Relaxed structures: Im-3m K(100) on Im-3m Na(100)

5 cells of K(100) on 8 of Na(100), with [012] along [01-1]; the film is strained by −0.2% and −0.2% in the plane and +1.0% along its normal. The learned potential PET-MAD placed the film on the substrate, for up to three pairs of terminations. DFT then relaxed up to 6 Å on each side of the interface, with the rest of the substrate held and the rest of the film rigid, and the same atoms of each slab alone.

The interface (K25Na48), relaxed in r2SCAN+rVV10:
73
Lattice="8.3667 8.3667 0 -8.3667 8.3667 0 0 0 38.4" pbc="T T F"
Na -2.087 2.096 7.345
Na 2.096 2.096 7.345
Na -6.27 6.28 7.345
Na -2.087 6.28 7.345
Na 2.096 6.28 7.345
Na 6.28 6.28 7.345
Na -2.087 10.463 7.345
Na 2.096 10.463 7.345
Na 0.002 0.002 9.501
Na -4.182 4.185 9.501
Na 0.002 4.185 9.501
Na 4.185 4.185 9.501
Na -4.182 8.368 9.501
Na 0.001 8.368 9.501
Na 4.185 8.368 9.501
Na 0.002 12.552 9.501
Na -2.09 2.092 11.57
Na 2.094 2.092 11.57
Na -6.273 6.275 11.57
Na -2.09 6.276 11.57
Na 2.094 6.276 11.57
Na 6.277 6.275 11.57
Na -2.09 10.459 11.57
Na 2.093 10.459 11.57
Na -0.121 4.174 13.68
Na 4.182 4.316 13.665
Na -4.038 8.338 13.673
Na 4.07 8.302 13.687
Na -0.075 8.488 13.704
Na 4.266 12.444 13.694
Na 0.112 12.635 13.714
Na -0.015 16.605 13.679
Na -6.242 10.419 15.309
Na -5.897 6.098 15.845
Na 1.737 6.442 15.804
Na 6.082 10.099 15.84
Na -1.952 10.82 15.804
Na -2.073 6.26 15.976
Na 6.24 6.291 15.957
Na 2.109 10.479 16.06
Na -0.023 3.61 17.543
Na 3.642 4.236 17.559
Na -7.847 8.294 17.56
Na -4.106 8.883 17.598
Na -3.729 3.928 18.237
Na 3.856 7.94 18.21
Na -0.401 8.677 18.157
Na 0.219 12.962 18.164
K 0.557 5.635 20.493
K -4.962 6.93 20.543
K 6.879 9.017 20.514
K -2.787 11.91 20.541
K 2.041 10.495 20.756
K 2.017 2.11 23.052
K -2.936 3.86 23.112
K 3.766 7.071 23.099
K -1.389 8.694 23.099
K 0.249 13.874 23.145
K 0.34 5.448 25.687
K -4.68 7.122 25.687
K 7.033 8.795 25.687
K 2.013 10.468 25.687
K -3.007 12.142 25.687
K 2.014 2.096 28.361
K -3.006 3.77 28.361
K 3.688 7.116 28.361
K -1.332 8.79 28.361
K 0.341 13.81 28.361
K 0.341 5.447 31.036
K -4.679 7.12 31.036
K 7.035 8.794 31.036
K 2.015 10.467 31.036
K -3.005 12.14 31.036

The strained slab of Im-3m K(100) alone (K25), relaxed in r2SCAN+rVV10:
25
Lattice="8.3667 8.3667 0 -8.3667 8.3667 0 0 0 24" pbc="T T F"
K -4.651 7.111 6.641
K 7.044 8.785 6.636
K 2.029 10.461 6.636
K -2.992 12.163 6.634
K 0.355 5.473 6.652
K 2.023 2.097 9.372
K -3.012 3.762 9.378
K 3.697 7.128 9.385
K -1.344 8.815 9.38
K 0.341 13.805 9.378
K 0.338 5.448 12.017
K -4.682 7.121 12.017
K 7.031 8.794 12.017
K 2.011 10.468 12.017
K -3.009 12.141 12.017
K 2.012 2.096 14.691
K -3.008 3.769 14.691
K 3.686 7.116 14.691
K -1.335 8.789 14.691
K 0.339 13.809 14.691
K 0.339 5.447 17.366
K -4.681 7.12 17.366
K 7.033 8.793 17.366
K 2.012 10.466 17.366
K -3.008 12.14 17.366
